Relaxed surfaces of Be2InSbN4 (Pmn21)

Miller indices refer to the conventional cell with roughly a = 6.5 Å, b = 5.3 Å, c = 5.1 Å. A slab's termination, or an adsorbate's site, needn't be the most stable one. Unless it was free, the lattice is the bulk crystal's, which may come from another functional.

A (010) slab (8 Be, 4 In, 16 N and 4 Sb atoms), relaxed in r2SCAN:
32
Lattice="5.087 0 0 0 6.4619 0 0 0 23.7432" pbc="T T F"
N 4.216 1.541 7.309
N 4.216 4.921 7.309
Be 2.672 1.575 7.679
Be 2.672 4.887 7.679
N 1.971 0 8.047
Sb 5.046 0 8.126
In 5.064 3.231 8.1
N 2.119 3.231 8.217
N 4.694 0 10.146
In 2.545 0 10.246
Sb 2.549 3.231 10.227
N 4.542 3.231 10.294
Be 5.082 1.623 10.99
Be 5.082 4.839 10.99
N 1.744 1.703 11.179
N 1.744 4.759 11.179
N 4.287 1.528 12.565
N 4.287 4.934 12.565
Be 2.539 1.608 12.753
Be 2.539 4.854 12.753
N 1.998 0 13.449
Sb 0.005 0 13.516
In 0.001 3.231 13.497
N 2.15 3.231 13.597
N 4.662 0 15.526
In 2.52 0 15.643
Sb 2.503 3.231 15.617
N 4.514 3.231 15.696
Be 0.128 1.656 16.064
Be 0.128 4.806 16.064
N 1.672 1.69 16.435
N 1.672 4.772 16.435

A (110) slab (12 Be, 6 In, 24 N and 6 Sb atoms), relaxed in r2SCAN:
48
Lattice="5.087 0 0 0 8.4094 0 0 0 26.2525" pbc="T T F"
In 0.051 0.191 7.203
N 2.138 0.156 7.327
N 4.252 6.761 7.472
Be 2.695 7.067 7.811
N 1.702 3.289 8.39
Be 0.124 3.076 8.64
N 4.533 1.54 8.744
Sb 2.522 1.557 8.717
Be 2.626 4.471 9.004
N 2.026 6.064 9.006
Sb 0.025 6.079 9.109
N 4.297 4.279 9.329
Be 0.025 0.676 10.378
N 1.755 0.871 10.437
N 4.704 7.285 10.684
In 2.543 7.349 10.81
In 4.972 3.596 11.324
N 4.264 1.591 11.548
N 2.014 3.454 11.608
Be 2.498 1.777 11.748
Be 5.074 6.6 12.482
N 1.737 6.643 12.641
Sb 2.488 4.826 12.936
N 4.494 4.983 12.915
N 1.95 0.944 13.337
Sb 5.032 1.101 13.317
N 4.28 7.693 13.611
Be 2.53 7.736 13.77
Be 5.042 4.15 14.505
N 4.557 2.473 14.644
N 1.72 4.336 14.705
In 2.428 2.33 14.928
In 5.086 6.987 15.442
N 2.161 7.051 15.568
N 4.299 5.055 15.816
Be 2.569 5.251 15.874
N 1.754 1.648 16.923
Sb 2.569 8.258 17.144
Be 0.082 1.455 17.249
N 4.569 8.273 17.246
N 1.989 4.386 17.509
Sb 5.065 4.37 17.536
Be 2.668 2.851 17.612
N 4.246 2.638 17.863
Be 0.152 7.269 18.442
N 1.708 7.575 18.78
N 4.682 5.771 18.925
In 2.595 5.735 19.05

A (120) slab (20 Be, 10 In, 40 N and 10 Sb atoms), relaxed in r2SCAN with the first 32 atoms held:
80
Lattice="5.087 0 0 0 13.9995 0 0 0 27.9221" pbc="T T F"
Sb 2.539 10.379 11.807
N 4.545 10.407 11.875
Be 0.008 12.149 11.934
N 4.296 1.673 12.138
N 1.752 12.167 12.125
Be 2.551 1.796 12.285
In 5.066 3.623 12.394
N 2.135 3.656 12.474
In 2.522 7.394 13.044
N 4.679 7.361 12.964
Be 0.008 9.221 13.153
N 1.752 9.344 13.3
N 4.296 12.85 13.314
Be 2.551 12.867 13.504
N 2.001 0.61 13.564
Sb 5.083 0.638 13.631
Sb 2.539 4.413 14.291
N 4.545 4.441 14.359
Be 0.008 6.184 14.418
N 1.752 6.201 14.609
N 4.296 9.707 14.622
Be 2.551 9.83 14.769
In 5.066 11.657 14.879
N 2.135 11.69 14.958
N 4.679 1.395 15.449
In 2.522 1.428 15.528
Be 0.008 3.256 15.638
N 1.752 3.379 15.784
N 4.296 6.884 15.798
Be 2.551 6.902 15.988
N 2.001 8.644 16.048
Sb 5.083 8.672 16.115
N 4.219 13.69 7.247
In 0.005 1.525 7.53
N 2.086 1.396 7.668
Be 2.665 13.811 7.684
N 4.234 10.835 8.437
N 1.992 12.485 8.583
Sb 5.071 12.566 8.619
Be 2.692 10.935 8.826
Sb 2.491 2.459 9.324
N 4.503 2.427 9.374
N 1.679 4.206 9.559
Be 0.095 3.936 9.714
N 4.228 7.728 9.728
In 5.078 9.594 9.839
N 2.134 9.646 9.939
Be 2.683 7.954 10.057
N 4.703 13.346 10.478
In 2.546 13.407 10.595
Be 0.022 1.12 10.712
Be 2.571 5.035 10.692
N 1.756 1.337 10.817
N 4.292 4.85 10.775
N 1.989 6.697 10.984
Sb 5.072 6.647 11.093
Sb 2.528 12.404 16.829
N 4.532 12.354 16.938
N 1.749 0.202 17.147
N 4.3 3.714 17.105
Be 0.027 0.017 17.23
Be 2.566 3.932 17.21
In 0.002 5.644 17.327
N 2.16 5.705 17.444
Be 0.14 11.097 17.865
N 4.677 9.405 17.983
In 2.534 9.457 18.083
Be 2.638 1.115 18.208
N 1.684 11.323 18.194
N 4.223 0.845 18.363
N 1.96 2.624 18.548
Sb 5.035 2.592 18.598
Be 0.148 8.115 19.096
Sb 2.528 6.485 19.303
N 4.536 6.566 19.339
N 1.691 8.216 19.485
Be 0.121 5.24 20.238
N 4.629 3.656 20.254
In 2.548 3.526 20.392
N 1.676 5.361 20.676

A (230) slab (28 Be, 14 In, 56 N and 14 Sb atoms), relaxed in r2SCAN with the first 48 atoms held:
112
Lattice="5.087 0 0 0 22.1732 0 0 0 27.182" pbc="T T F"
N 4.296 12.905 11.791
N 2.001 14.682 11.842
N 4.296 1.667 11.875
In 5.066 3.634 11.911
Sb 5.083 14.717 11.906
Be 2.551 1.805 12.007
N 2.135 3.675 11.986
Be 0.008 9.281 12.038
Be 2.551 12.943 11.978
N 4.679 7.411 12.059
In 2.522 7.453 12.134
Sb 2.539 18.543 12.139
Be 0.008 20.316 12.067
N 1.752 9.42 12.17
N 4.545 18.578 12.203
N 1.752 20.355 12.254
N 2.001 0.771 13.411
N 4.296 9.929 13.443
N 4.296 21.167 13.359
Sb 5.083 0.806 13.474
In 5.066 11.896 13.48
Be 2.551 21.205 13.547
Be 0.008 6.405 13.635
Be 2.551 10.067 13.575
N 2.135 11.937 13.555
N 4.679 15.673 13.627
Be 0.008 17.543 13.607
Sb 2.539 4.631 13.708
In 2.522 15.715 13.702
N 1.752 17.682 13.739
N 4.545 4.666 13.771
N 1.752 6.444 13.823
N 4.296 7.255 14.928
N 2.001 9.032 14.979
Sb 5.083 9.068 15.043
N 4.296 18.19 15.012
In 5.066 20.157 15.048
Be 2.551 7.294 15.115
Be 2.551 18.329 15.144
N 2.135 20.199 15.123
N 4.679 1.762 15.196
Be 0.008 3.632 15.175
Be 0.008 14.667 15.204
In 2.522 1.803 15.271
N 1.752 3.77 15.307
Sb 2.539 12.893 15.276
N 4.545 12.928 15.34
N 1.752 14.705 15.391
N 4.213 21.271 7.249
In 5.086 0.953 7.324
N 2.08 0.841 7.472
Be 2.659 21.441 7.669
N 1.987 20.226 8.717
Sb 5.066 20.314 8.744
N 4.222 7.443 8.797
N 4.229 18.574 8.766
In 0.02 9.296 8.865
Sb 2.488 2.103 8.983
N 4.5 2.083 9.04
N 1.68 3.863 9.03
N 2.107 9.229 8.975
Be 2.685 18.706 9.138
Be 0.096 3.62 9.207
Be 2.662 7.652 9.182
Be 2.562 4.792 10.103
N 4.295 4.66 10.152
N 1.998 6.456 10.198
Sb 5.082 6.477 10.281
In 5.069 17.49 10.3
N 4.234 15.618 10.414
N 2.13 17.544 10.398
Be 0.023 0.945 10.52
N 4.703 21.331 10.487
N 1.757 1.172 10.604
N 4.506 10.35 10.637
Sb 2.489 10.394 10.571
In 2.546 21.403 10.593
N 1.683 12.142 10.715
Be 2.689 15.832 10.741
Be 0.1 11.89 10.827
Be 0.145 11.778 16.441
Be 2.643 15.72 16.355
N 4.227 15.468 16.467
N 1.963 17.261 16.545
N 4.3 4.265 16.578
In 0.003 6.207 16.589
Sb 5.032 17.216 16.611
Be 2.566 4.492 16.662
N 2.159 6.279 16.695
N 4.673 10.067 16.784
N 1.691 11.993 16.768
In 2.526 10.12 16.882
Sb 2.538 21.133 16.901
N 1.751 0.777 17.03
N 4.542 21.154 16.984
Be 0.018 0.645 17.079
Be 2.639 1.818 17.975
Be 0.141 8.904 18.044
Be 0.118 19.959 18
N 1.956 3.354 18.142
N 4.223 1.574 18.152
Sb 5.031 3.335 18.199
N 4.651 18.382 18.207
In 2.564 18.314 18.317
Sb 2.523 7.296 18.438
N 1.686 9.036 18.416
N 1.678 20.167 18.385
N 4.531 7.385 18.465
Be 0.116 6.169 19.513
N 4.624 4.596 19.711
In 2.542 4.484 19.858
N 1.67 6.339 19.933
